Relaxed surfaces of ZrNbGa4 (Cmcm)

Miller indices refer to the conventional cell with roughly a = 8.0 Å, b = 7.9 Å, c = 12.9 Å. A slab's termination, or an adsorbate's site, needn't be the most stable one. Unless it was free, the lattice is the bulk crystal's, which may come from another functional.

A (001) slab (16 Ga, 4 Nb and 4 Zr atoms), relaxed in RPBE:
24
Lattice="5.6855 0 0 -0.0915 5.6848 0 0 0 26.2478" pbc="T T F"
Ga 4.936 2.125 7.496
Ga 2.045 4.969 7.496
Zr 4.887 4.966 7.898
Nb 2.094 2.128 7.968
Ga 0.71 0.722 9.822
Ga 3.517 0.726 9.819
Ga 0.67 3.528 9.819
Ga 3.474 3.531 9.825
Nb 2.092 2.126 11.733
Zr 4.89 4.97 11.777
Ga 4.918 2.14 12.215
Ga 2.061 4.952 12.215
Ga 3.533 0.733 14.033
Ga 0.676 3.545 14.033
Zr 0.704 0.715 14.471
Nb 3.502 3.559 14.515
Ga 2.12 2.154 16.422
Ga 4.924 2.156 16.429
Ga 2.077 4.958 16.429
Ga 4.884 4.963 16.425
Zr 0.707 0.719 18.35
Nb 3.5 3.557 18.28
Ga 3.549 0.715 18.752
Ga 0.658 3.56 18.752

A (001) slab with CO added as an adsorbate (1 C, 16 Ga, 4 Nb, 1 O and 4 Zr atoms), relaxed in RPBE with the first 16 atoms held:
26
Lattice="5.6855 0 0 -0.0915 5.6848 0 0 0 26.2478" pbc="T T F"
Ga 4.936 2.125 6.246
Ga 2.045 4.969 6.246
Zr 4.887 4.966 6.648
Nb 2.094 2.128 6.718
Ga 0.71 0.722 8.572
Ga 3.517 0.726 8.569
Ga 0.67 3.528 8.569
Ga 3.474 3.531 8.575
Nb 2.092 2.126 10.483
Zr 4.89 4.97 10.527
Ga 4.918 2.14 10.965
Ga 2.061 4.952 10.965
Ga 3.533 0.733 12.783
Ga 0.676 3.545 12.783
Zr 0.704 0.715 13.221
Nb 3.502 3.559 13.265
Ga 2.125 2.161 15.185
Ga 4.913 2.165 15.19
Ga 2.086 4.948 15.19
Ga 4.874 4.954 15.187
Zr 0.705 0.718 17.077
Nb 3.499 3.556 17.163
Ga 3.546 0.713 17.493
Ga 0.656 3.56 17.493
C 3.493 3.56 19.272
O 3.489 3.562 20.436

A (001) slab with CO added as an adsorbate (1 C, 16 Ga, 4 Nb, 1 O and 4 Zr atoms), relaxed in RPBE with the first 16 atoms held:
26
Lattice="5.6855 0 0 -0.0915 5.6848 0 0 0 26.2478" pbc="T T F"
Ga 4.936 2.125 6.246
Ga 2.045 4.969 6.246
Zr 4.887 4.966 6.648
Nb 2.094 2.128 6.718
Ga 0.71 0.722 8.572
Ga 3.517 0.726 8.569
Ga 0.67 3.528 8.569
Ga 3.474 3.531 8.575
Nb 2.092 2.126 10.483
Zr 4.89 4.97 10.527
Ga 4.918 2.14 10.965
Ga 2.061 4.952 10.965
Ga 3.533 0.733 12.783
Ga 0.676 3.545 12.783
Zr 0.704 0.715 13.221
Nb 3.502 3.559 13.265
Ga 2.063 4.971 15.12
Ga 2.098 2.176 15.217
Ga 4.917 2.157 15.171
Ga 4.86 4.979 15.217
Zr 0.82 0.602 17.213
Nb 3.295 3.756 17.207
Ga 3.689 0.91 17.458
Ga 0.463 3.411 17.455
C 2.28 4.751 18.706
O 1.551 5.463 19.396
